Relaxed structures: Fm-3m SrF2(111) on R-3m KErS2(0001)

2 cells of SrF2(111) on 2 of KErS2(0001), with [10-1] along [11-20]; the film is strained by −2.5% and −2.5% in the plane and +2.4% along its normal. The learned potential PET-MAD placed the film on the substrate, for up to three pairs of terminations. DFT then relaxed up to 6 Å on each side of the interface, with the rest of the substrate held and the rest of the film rigid, and the same atoms of each slab alone.

The interface (6 Er, 24 F, 6 K, 12 S and 12 Sr atoms), relaxed in r2SCAN+rVV10:
60
Lattice="-1.9898 3.4464 0 -5.9693 -3.4464 0 0 0 56" pbc="T T F"
K -4.003 -0.015 7.077
S -1.993 -1.15 8.936
S -5.969 -1.147 8.968
Er -1.976 1.154 10.432
Er -3.999 -2.308 10.471
S -3.967 0.009 11.959
S -0.014 -0.007 11.96
K -5.969 -1.149 14.097
K -1.99 -1.149 14.097
S -3.979 -2.298 16.262
S -1.99 1.149 16.262
Er -3.979 0 17.73
Er 0 0 17.73
S -5.969 -1.149 19.198
S -1.99 -1.149 19.198
K -3.979 -2.298 21.363
K -1.99 1.149 21.363
S -3.982 -0.001 23.547
S -0.006 -0.003 23.523
Er -5.998 -1.164 25
Er -1.973 -1.138 25.009
S -4.007 -2.312 26.451
S -1.975 1.159 26.507
K -4.017 -0.02 28.245
F -1.976 -1.137 29.998
F -5.762 -1.025 30.156
Sr -1.84 1.239 30.756
Sr -3.877 -2.234 31.043
F -5.901 -3.403 31.761
F -3.804 0.106 31.821
F -1.85 1.234 33.398
F -3.864 -2.226 33.466
Sr -5.86 -3.378 34.297
Sr -3.836 0.088 34.317
F -5.843 -1.071 35.188
F -1.863 -1.071 35.188
F -5.845 -3.367 36.84
F -3.855 0.079 36.84
Sr -5.844 -1.07 37.722
Sr -1.865 -1.07 37.722
F -3.853 -2.22 38.602
F -1.863 1.227 38.602
F -5.845 -1.07 40.255
F -1.865 -1.07 40.255
Sr -3.854 -2.219 41.136
Sr -1.865 1.227 41.136
F -5.843 -3.369 42.017
F -3.853 0.078 42.017
F -3.855 -2.219 43.669
F -1.865 1.228 43.669
Sr -5.842 -3.364 44.553
Sr -3.852 0.083 44.553
F -5.844 -1.072 45.439
F -1.865 -1.072 45.439
F -5.842 -3.37 47.059
F -3.852 0.076 47.059
Sr -5.839 -1.073 47.952
Sr -1.86 -1.073 47.952
F -3.852 -2.223 48.828
F -1.862 1.224 48.828

The strained slab of Fm-3m SrF2(111) alone (24 F and 12 Sr atoms), relaxed in r2SCAN+rVV10:
36
Lattice="-1.9898 3.4464 0 -5.9693 -3.4464 0 0 0 32" pbc="T T F"
F -5.858 -1.08 6.6
F -1.879 -1.08 6.6
Sr -3.87 -2.228 7.478
Sr -1.88 1.218 7.478
F -5.859 -3.377 8.37
F -3.87 0.07 8.37
F -3.87 -2.228 9.989
F -1.881 1.219 9.989
Sr -5.862 -3.376 10.875
Sr -3.872 0.071 10.875
F -5.861 -1.077 11.76
F -1.882 -1.077 11.76
F -5.863 -3.374 13.412
F -3.874 0.073 13.412
Sr -5.863 -1.077 14.293
Sr -1.883 -1.077 14.293
F -3.871 -2.226 15.174
F -1.882 1.22 15.174
F -5.863 -1.076 16.826
F -1.884 -1.076 16.826
Sr -3.873 -2.226 17.708
Sr -1.883 1.221 17.708
F -5.861 -3.375 18.588
F -3.871 0.072 18.588
F -3.874 -2.225 20.241
F -1.884 1.221 20.241
Sr -5.86 -3.37 21.125
Sr -3.87 0.076 21.125
F -5.863 -1.078 22.011
F -1.883 -1.078 22.011
F -5.86 -3.377 23.631
F -3.87 0.07 23.631
Sr -5.858 -1.079 24.523
Sr -1.878 -1.079 24.523
F -3.871 -2.229 25.4
F -1.881 1.217 25.4
